RbTi2PCl6 (P4/mmm)

RbTi2PCl6 was modelled from RbZr2PCl6 (P4/mmm; itself a randomly generated crystal) by replacing Zr by Ti.

Structure relaxed by PBEsol in the program GPAW. Relaxed separately: the machine-learned potential PET-OMat-S.

Computing times, on virtual CPUs of a shared server
Method | k-points | One run
PBEsol (GPAW) | 7×7×4 | 2.5 min on 8 CPUs
PET-OMat-S | n/a | under 1 s on 1 CPU
One run is the wall time to compute the 10-atom cell from scratch, at fixed geometry with those k-points, plus any analysis of its bands, orbitals and charges, which differs between methods.

The density of states is a broadened average over interpolated bands, and can be 20% or more from the value at the Fermi level itself. PBEsol often misses the gap of magnetic compounds like this one. The formation energy's elemental references include orthorhombic P. The spins were started parallel, and another order may lie lower.

Formation energy (eV/atom): PBEsol gives −1.106, PET-OMat-S gives −1.201
Spin moment per atom (μB): PBEsol gives 0.60
Volume per atom (Å³): PBEsol gives 23.28, PET-OMat-S gives 24.97
Bulk modulus (GPa): PET-OMat-S gives 36
Density of states at E_F (states/eV per atom): PBEsol gives 0.61

It has no band gap in PBEsol, and the states at the Fermi level are mainly Ti d. In VASP, PBEsol converged to another spin state. Local-orbital PBE in the program CP2K has no result, as it didn't converge within the allowed steps.

At 0 K, PET-OMat-S finds no imaginary vibration in a supercell of 40 atoms.

data_RbTi2PCl6
_symmetry_space_group_name_H-M 'P4/mmm'
_symmetry_Int_Tables_number 123
_cell_length_a 4.894
_cell_length_b 4.894
_cell_length_c 9.718
_cell_angle_alpha 90
_cell_angle_beta 90
_cell_angle_gamma 90
loop_
_atom_site_label
_atom_site_fract_x
_atom_site_fract_y
_atom_site_fract_z
P1 0.5 0.5 0
Cl1 0 0.5 0.259
Cl2 0 0 0
Cl3 0 0 0.5
Rb1 0.5 0.5 0.5
Ti1 0 0 0.241